Relaxed surfaces of AlMn3Si4La2Sr2B12 (C2)

Miller indices refer to the conventional cell with roughly a = 18.9 Å, b = 5.9 Å, c = 5.9 Å, beta = 90.1°. A slab's termination, or an adsorbate's site, needn't be the most stable one. Unless it was free, the lattice is the bulk crystal's, which may come from another functional.

A (100) slab (4 Al, 48 B, 8 La, 12 Mn, 16 Si and 8 Sr atoms), relaxed in r2SCAN with the first 44 atoms held:
96
Lattice="5.9105 0 0 0.0016 11.8254 0 0 0 33.2131" pbc="T T F"
B 4.448 1.464 12.722
B 1.482 4.44 12.742
B 4.449 7.376 12.722
B 1.482 10.353 12.742
B 3.561 0.59 13.99
B 5.326 0.591 13.989
B 3.561 2.358 13.977
B 5.325 2.36 13.978
B 0.604 3.548 13.988
B 2.37 3.546 13.988
B 0.605 5.316 14
B 2.37 5.314 14.002
B 3.562 6.503 13.99
B 5.327 6.504 13.989
B 3.561 8.271 13.977
B 5.326 8.272 13.978
B 0.604 9.46 13.988
B 2.37 9.459 13.988
B 0.606 11.229 14
B 2.371 11.227 14.002
B 4.449 1.484 15.236
B 4.45 7.397 15.236
B 1.482 4.42 15.256
B 1.482 10.333 15.256
La 1.476 1.478 15.901
Sr 4.442 4.429 15.932
La 1.477 7.391 15.901
Sr 4.443 10.342 15.932
Si 4.414 1.447 17.281
Si 1.506 4.465 17.308
Si 4.415 7.36 17.281
Si 1.506 10.378 17.308
Mn 0.017 0.01 18.721
Mn 2.977 0.022 18.719
Al 0.021 2.912 18.718
Mn 2.973 2.936 18.718
Mn 0.018 5.923 18.721
Mn 2.978 5.935 18.719
Al 0.022 8.825 18.718
Mn 2.974 8.848 18.718
Si 4.445 4.458 20.13
Si 4.446 10.371 20.13
Si 1.536 1.442 20.158
Si 1.537 7.355 20.158
Si 1.619 1.484 8.017
Si 1.62 7.397 8.017
Si 4.421 4.432 8.126
Si 4.422 10.344 8.126
Al 0.057 0.027 9.23
Mn 0.016 2.905 9.244
Al 0.058 5.94 9.23
Mn 0.017 8.817 9.244
Mn 2.972 0.008 9.285
Mn 2.946 2.959 9.307
Mn 2.973 5.921 9.285
Mn 2.946 8.872 9.307
Si 4.422 1.486 10.697
Si 1.509 4.408 10.705
Si 4.422 7.399 10.697
Si 1.51 10.321 10.705
Sr 1.484 1.47 12.021
La 4.453 4.439 12.03
Sr 1.485 7.383 12.021
La 4.454 10.351 12.03
Sr 1.507 4.427 21.509
Sr 1.508 10.339 21.509
La 4.473 1.478 21.556
La 4.474 7.391 21.556
B 1.496 1.48 22.21
B 4.469 4.418 22.194
B 1.496 7.393 22.21
B 4.47 10.331 22.194
B 0.624 0.59 23.474
B 2.385 0.59 23.466
B 0.625 2.355 23.482
B 2.386 2.354 23.475
B 3.58 3.547 23.469
B 5.343 3.548 23.477
B 3.58 5.309 23.46
B 5.343 5.309 23.469
B 0.625 6.503 23.474
B 2.386 6.503 23.466
B 0.626 8.267 23.482
B 2.387 8.266 23.475
B 3.581 9.459 23.469
B 5.344 9.46 23.477
B 3.581 11.221 23.46
B 5.344 11.222 23.469
B 1.509 1.468 24.767
B 4.458 4.432 24.76
B 1.51 7.381 24.767
B 4.459 10.345 24.76
La 1.506 4.431 25.245
La 1.507 10.344 25.245
Sr 4.457 1.47 25.381
Sr 4.458 7.383 25.381

A (100) slab (4 Al, 48 B, 8 La, 12 Mn, 16 Si and 8 Sr atoms, net moment 1 μB), relaxed in r2SCAN with the first 48 atoms held:
96
Lattice="5.9105 0 0 0.0016 11.8254 0 0 0 34.5614" pbc="T T F"
Sr 1.489 1.476 13.392
La 4.452 4.439 13.426
Sr 1.49 7.388 13.392
La 4.453 10.352 13.426
B 4.448 1.464 14.07
B 1.482 4.44 14.09
B 4.449 7.376 14.07
B 1.482 10.353 14.09
B 3.561 0.59 15.339
B 5.326 0.591 15.338
B 3.561 2.358 15.326
B 5.325 2.36 15.326
B 0.604 3.548 15.336
B 2.37 3.546 15.337
B 0.605 5.316 15.348
B 3.562 6.503 15.339
B 5.327 6.504 15.338
B 3.561 8.271 15.326
B 5.326 8.272 15.326
B 0.604 9.46 15.336
B 2.37 9.459 15.337
B 0.606 11.229 15.348
B 2.37 5.314 15.35
B 2.371 11.227 15.35
B 4.449 1.484 16.584
B 1.482 4.42 16.605
B 4.45 7.397 16.584
B 1.482 10.333 16.605
La 1.476 1.478 17.249
La 1.477 7.391 17.249
Sr 4.442 4.429 17.281
Sr 4.443 10.342 17.281
Si 4.414 1.447 18.629
Si 4.415 7.36 18.629
Si 1.506 4.465 18.656
Si 1.506 10.378 18.656
Mn 0.017 0.01 20.069
Mn 2.977 0.022 20.067
Al 0.021 2.912 20.066
Mn 2.973 2.936 20.067
Mn 0.018 5.923 20.069
Mn 2.978 5.935 20.067
Al 0.022 8.825 20.066
Mn 2.974 8.848 20.067
Si 1.536 1.442 21.507
Si 4.445 4.458 21.479
Si 1.537 7.355 21.507
Si 4.446 10.371 21.479
Sr 4.471 7.381 7.971
Si 1.513 7.42 9.197
Si 4.443 4.479 9.306
Si 4.448 10.297 9.339
Si 1.649 1.472 9.426
Mn 5.908 2.945 10.573
Mn 2.997 3.014 10.621
Al 0.073 5.907 10.614
Mn 2.942 5.939 10.614
Mn 2.923 8.873 10.639
Al 0.039 11.808 10.558
Mn 3.019 11.78 10.616
Mn 0.043 8.837 10.653
Si 4.422 1.482 12.038
Si 4.436 7.399 12.047
Si 1.524 4.408 12.063
Si 1.515 10.323 12.066
Sr 1.507 4.418 22.863
La 4.477 7.391 22.874
Sr 1.507 10.347 22.865
La 4.473 1.478 22.958
B 1.493 1.482 23.57
B 4.472 4.421 23.557
B 1.494 7.394 23.566
B 4.472 10.326 23.556
B 0.618 0.599 24.83
B 2.393 0.6 24.816
B 0.62 2.347 24.84
B 2.394 2.346 24.828
B 3.59 3.549 24.847
B 3.582 5.315 24.792
B 5.344 5.315 24.805
B 0.632 6.503 24.827
B 2.383 6.504 24.813
B 0.633 8.267 24.837
B 2.382 8.266 24.825
B 3.582 9.454 24.802
B 5.344 9.456 24.815
B 3.591 11.219 24.837
B 5.335 11.22 24.85
B 5.335 3.55 24.86
B 1.514 1.465 26.091
B 4.455 4.485 26.1
B 1.513 7.377 26.116
B 4.454 10.296 26.101
La 1.512 4.29 26.656
La 1.515 10.498 26.66
Sr 4.459 7.384 26.754

A (20-1) slab (6 Al, 72 B, 12 La, 18 Mn, 24 Si and 12 Sr atoms), relaxed in r2SCAN with the first 48 atoms held:
144
Lattice="11.5316 0 0 3.0354 11.4292 0 0 0 29.3626" pbc="T T F"
B 9.085 5.25 12.837
B 10.602 10.964 12.837
B 6.297 0.776 12.921
Si 3.048 3.751 12.912
B 7.372 4.78 12.928
B 7.815 6.491 12.921
Si 4.566 9.466 12.912
B 8.89 10.494 12.928
La 8.854 2.237 13.173
La 10.372 7.952 13.173
Al 11.54 0.041 13.427
Mn 0.758 2.844 13.426
Al 13.058 5.755 13.427
Mn 2.276 8.559 13.426
La 3.437 0.612 13.678
La 4.954 6.327 13.678
B 5.985 2.089 13.926
B 6.449 3.795 13.934
Si 10.744 4.762 13.942
B 7.502 7.803 13.926
B 7.967 9.509 13.934
Si 12.262 10.477 13.942
B 4.731 3.347 14.016
B 6.249 9.062 14.016
B 6.787 2.78 15.346
B 8.305 8.494 15.346
B 5.083 2.326 15.425
B 5.546 4.034 15.432
B 6.601 8.041 15.425
B 7.064 9.748 15.432
Si 0.794 1.353 15.475
Si 2.311 7.067 15.475
Sr 8.124 5.495 15.708
Sr 9.642 11.21 15.708
Mn 10.026 0.418 15.934
Mn 10.772 3.234 15.937
Mn 11.544 6.132 15.934
Mn 12.29 8.949 15.937
Sr 2.663 3.883 16.163
Sr 4.181 9.598 16.163
B 4.179 1.337 16.439
Si 8.493 2.365 16.397
B 5.252 5.34 16.446
B 5.697 7.052 16.439
Si 10.01 8.08 16.397
B 6.77 11.055 16.446
B 2.479 0.865 16.525
B 3.997 6.58 16.525
Si 6.014 2.945 7.971
B 12.046 4.487 8
Si 7.531 8.66 7.971
B 13.564 10.202 8
B 10.485 4.035 8.087
B 10.883 5.613 8.073
B 12.003 9.75 8.087
B 12.401 11.328 8.073
La 11.73 1.466 8.238
La 13.247 7.18 8.238
Mn 3.788 1.99 8.437
Al 4.598 4.979 8.41
Mn 5.306 7.705 8.437
Al 6.116 10.694 8.41
La 7.998 5.529 8.662
La 9.516 11.244 8.662
Si 2.285 3.96 8.794
Si 3.802 9.675 8.794
B 8.971 1.316 8.85
B 9.441 3 8.868
B 10.489 7.03 8.85
B 10.958 8.714 8.868
B 7.721 2.561 8.983
B 9.239 8.275 8.983
B 9.793 1.988 10.305
B 11.311 7.702 10.305
B 8.098 1.531 10.393
B 8.552 3.239 10.396
B 9.615 7.246 10.393
B 10.07 8.954 10.396
Si 3.808 0.539 10.499
Si 5.326 6.253 10.499
Sr 11.139 4.693 10.792
Sr 12.657 10.408 10.792
Mn 2.262 2.434 10.887
Mn 3.015 5.311 10.909
Mn 3.78 8.148 10.887
Mn 4.533 11.025 10.909
Sr 5.688 3.087 11.167
Sr 7.206 8.801 11.167
B 7.199 0.54 11.415
Si 11.504 1.568 11.354
B 8.268 4.541 11.422
B 8.716 6.254 11.415
Si 13.022 7.283 11.354
B 9.786 10.255 11.422
B 5.495 0.067 11.516
B 7.012 5.782 11.516
B 4.54 0.337 17.857
B 3.277 1.577 17.944
B 6.057 6.052 17.857
B 4.794 7.292 17.944
Si 11.57 4.554 17.957
B 4.352 5.583 17.953
Si 13.088 10.269 17.957
B 5.87 11.297 17.953
La 5.815 3.049 18.159
La 7.333 8.763 18.159
Al 8.53 0.849 18.492
Mn 9.286 3.655 18.474
Al 10.048 6.564 18.492
Mn 10.804 9.37 18.474
La 0.433 1.403 18.61
La 1.951 7.118 18.61
Si 7.715 5.568 18.938
Si 9.233 11.282 18.938
B 2.973 2.885 18.968
B 3.438 4.598 18.975
B 4.49 8.599 18.968
B 4.956 10.312 18.975
B 1.731 4.145 19.07
B 3.248 9.86 19.07
B 3.801 3.575 20.365
B 5.319 9.29 20.365
B 2.097 3.129 20.499
B 2.555 4.815 20.506
B 3.614 8.843 20.499
B 4.073 10.53 20.506
Si 9.315 2.138 20.57
Si 10.833 7.852 20.57
Mn 6.983 1.276 20.828
Mn 8.501 6.99 20.828
Sr 3.54 0.592 20.884
Mn 7.706 3.971 20.851
Sr 5.058 6.306 20.884
Mn 9.224 9.685 20.851
B 0.674 0.508 21.303
B 1.083 2.082 21.295
Si 5.52 3.118 21.319
Sr 11.334 4.638 21.297
B 2.192 6.223 21.303
B 2.601 7.796 21.295
Si 7.038 8.832 21.319
Sr 12.852 10.353 21.297
B 11.064 1.642 21.37
B 12.582 7.356 21.37

A (201) slab (6 Al, 72 B, 12 La, 18 Mn, 24 Si and 12 Sr atoms), relaxed in r2SCAN with the first 48 atoms held:
144
Lattice="11.5506 0 0 3.0287 11.4309 0 0 0 29.3293" pbc="T T F"
B 11.573 4.572 12.828
B 13.087 10.287 12.828
Si 4.498 0.365 12.903
B 1.286 3.333 12.912
B 1.728 5.044 12.919
Si 6.012 6.081 12.903
B 2.801 9.048 12.912
B 3.242 10.76 12.919
Sr 10.25 1.872 13.206
Sr 11.764 7.588 13.206
Mn 6.822 1.236 13.421
Al 7.592 4.146 13.425
Mn 8.337 6.951 13.421
Al 9.107 9.862 13.425
Sr 4.158 3.487 13.643
Sr 5.672 9.202 13.643
B 1.12 0.318 13.934
B 1.584 2.024 13.928
Si 9.927 5.048 13.944
B 2.635 6.033 13.934
B 3.098 7.739 13.928
Si 11.441 10.764 13.944
B 2.831 0.768 14.019
B 4.346 6.484 14.019
B 2.026 0.076 15.429
B 0.777 1.334 15.353
B 2.489 1.783 15.424
Si 6.802 2.749 15.432
B 3.541 5.791 15.429
B 2.291 7.049 15.353
B 4.004 7.498 15.424
Si 8.316 8.464 15.432
La 12.554 4.313 15.698
La 14.068 10.028 15.698
Mn 8.337 0.822 15.93
Mn 9.102 3.721 15.926
Mn 9.851 6.537 15.93
Mn 10.617 9.437 15.926
La 4.885 0.23 16.154
La 6.4 5.945 16.154
Si 10.624 1.743 16.424
B 3.412 2.767 16.425
B 3.855 4.479 16.431
Si 12.139 7.458 16.424
B 4.926 8.482 16.425
B 5.369 10.195 16.431
B 5.121 3.241 16.501
B 6.635 8.956 16.501
B 8.607 5.342 7.948
B 10.122 11.057 7.948
Si 1.593 1.178 7.998
Sr 7.354 2.647 8.033
Si 3.108 6.894 7.998
Sr 8.869 8.362 8.033
B 8.643 0.074 8.073
B 9.758 4.213 8.058
B 10.158 5.789 8.073
B 11.272 9.929 8.058
Mn 3.789 2.114 8.495
Sr 12.638 4.312 8.478
Al 4.529 4.92 8.468
Mn 5.303 7.83 8.495
Sr 14.152 10.027 8.478
Al 6.043 10.636 8.468
Si 5.348 0.15 8.763
B 10.136 2.801 8.849
Si 6.863 5.866 8.763
B 11.65 8.517 8.849
B 9.671 1.115 8.867
B 11.185 6.83 8.867
B 11.393 1.553 8.987
B 12.907 7.268 8.987
B 9.323 2.128 10.296
B 10.838 7.844 10.296
B 10.57 0.87 10.389
B 11.03 2.58 10.383
B 12.085 6.586 10.389
B 12.544 8.295 10.383
Si 3.78 3.582 10.484
Si 5.294 9.297 10.484
La 9.532 5.112 10.753
La 11.047 10.827 10.753
Mn 5.31 1.588 10.855
Mn 6.104 4.548 10.877
Mn 6.825 7.304 10.855
Mn 7.619 10.263 10.877
La 1.86 1.024 11.184
La 3.374 6.739 11.184
Si 7.602 2.538 11.371
B 11.936 3.57 11.407
B 12.38 5.279 11.413
Si 9.116 8.253 11.371
B 13.45 9.286 11.407
B 13.894 10.995 11.413
B 2.09 4.044 11.506
B 3.604 9.759 11.506
B 3.051 3.769 17.833
B 4.566 9.484 17.833
B 4.318 2.528 17.927
B 4.763 4.24 17.932
B 5.833 8.243 17.927
B 6.278 9.955 17.932
Si 9.06 5.276 17.952
Si 10.574 10.991 17.952
Sr 1.741 1.069 18.172
Sr 3.256 6.784 18.172
Mn 9.875 0.495 18.488
Al 10.618 3.308 18.482
Mn 11.389 6.21 18.488
Al 12.132 9.023 18.482
Sr 7.19 2.69 18.553
Sr 8.704 8.406 18.553
B 4.608 1.223 18.95
Si 1.396 4.248 18.906
B 6.122 6.939 18.95
Si 2.91 9.964 18.906
B 5.664 5.231 18.951
B 7.178 10.946 18.951
B 7.364 5.685 19.052
B 8.879 11.4 19.052
B 3.769 0.533 20.364
B 5.283 6.248 20.364
B 5.477 0.985 20.488
B 6.535 5.009 20.492
B 6.991 6.7 20.488
B 8.049 10.725 20.492
Si 9.876 1.967 20.621
Si 11.39 7.683 20.621
La 4.062 3.508 20.67
La 5.577 9.224 20.67
Mn 12.162 2.968 20.936
Mn 12.916 5.699 20.929
Mn 13.676 8.683 20.936
Mn 14.431 11.414 20.929
La 9.278 5.202 21.106
La 10.792 10.917 21.106
B 6.515 2.024 21.269
B 6.926 3.597 21.27
B 8.029 7.739 21.27
B 8.441 9.312 21.27
Si 2.057 0.999 21.352
B 8.075 2.455 21.353
Si 3.571 6.715 21.352
B 9.589 8.17 21.353

A (310) slab (4 Al, 48 B, 8 La, 12 Mn, 16 Si and 8 Sr atoms, net moment 0.3 μB), relaxed in r2SCAN with the first 48 atoms held:
96
Lattice="5.9105 0 0 0.0202 12.9659 0 0 0 32.3162" pbc="T T F"
Si 1.518 8.103 12.134
Mn 2.959 6.081 12.186
Mn 5.91 6.075 12.196
Si 1.487 4.047 12.293
B 3.562 11.942 12.853
B 5.328 11.942 12.851
B 4.431 0.497 13.052
La 4.453 9.136 13.05
La 1.457 0.978 13.511
B 1.482 9.621 13.504
B 0.606 11.138 13.725
B 2.371 11.138 13.728
Si 4.426 6.102 14.229
Mn 2.954 4.03 14.374
Al 5.913 4.014 14.391
Si 4.396 1.963 14.477
B 0.604 9.92 15.007
B 2.37 9.919 15.008
Sr 1.49 7.085 15.19
B 1.482 11.442 15.238
B 4.449 7.571 15.662
Sr 4.443 11.942 15.693
B 3.561 9.099 15.868
B 5.326 9.1 15.867
Si 1.518 4.06 16.449
Mn 2.958 2.038 16.5
Mn 5.909 2.032 16.511
Si 1.486 0.004 16.608
B 3.562 7.899 17.167
B 5.327 7.899 17.166
La 4.452 5.093 17.364
B 4.45 9.419 17.366
B 1.482 5.578 17.818
La 1.477 9.901 17.825
B 0.605 7.094 18.039
B 2.37 7.095 18.042
Si 4.426 2.059 18.543
Al 0.022 12.936 18.705
Mn 2.974 12.953 18.688
Si 4.415 10.886 18.792
B 0.604 5.877 19.321
B 2.37 5.876 19.322
Sr 1.489 3.041 19.504
B 1.482 7.399 19.552
B 4.448 3.528 19.976
Sr 4.442 7.898 20.008
B 3.561 5.056 20.182
B 5.325 5.057 20.181
Si 1.474 12.115 7.847
Si 1.505 8.028 8.037
Mn 0.083 10.072 8.013
Mn 2.87 10.115 7.987
La 4.429 0.249 8.739
B 3.619 3.074 8.742
B 5.243 3.062 8.734
B 4.449 4.454 8.928
La 1.473 4.952 9.147
B 1.475 0.679 9.171
B 0.604 2.201 9.36
B 2.343 2.209 9.367
Al 0.031 8.068 10.016
Mn 2.962 8.068 10.049
Si 4.421 10.138 9.956
Si 4.408 6.047 10.135
B 0.59 1 10.677
B 2.352 1.003 10.683
B 1.464 2.519 10.905
Sr 1.488 11.109 10.896
B 4.448 11.625 11.344
B 5.309 0.187 11.55
Sr 4.424 3.008 11.488
B 3.544 0.187 11.551
Si 1.521 12.946 20.791
Si 1.488 8.917 20.884
Mn 2.993 10.948 20.853
Mn 5.893 10.918 20.893
B 3.562 3.858 21.478
B 5.322 3.858 21.476
La 4.443 1.072 21.589
B 4.448 5.396 21.686
B 1.472 1.544 22.175
La 1.482 5.855 22.257
B 0.598 3.049 22.358
B 2.37 3.046 22.353
Al 0.048 8.866 23.017
Mn 2.896 8.87 22.979
Si 4.406 10.907 23.014
Si 4.398 6.849 23.131
B 0.616 1.891 23.71
B 2.351 1.884 23.699
B 1.489 3.445 23.82
Sr 1.489 12.087 23.968
B 4.466 12.58 24.126
B 3.628 1.007 24.312
B 5.246 1.014 24.323
Sr 4.436 3.806 24.399
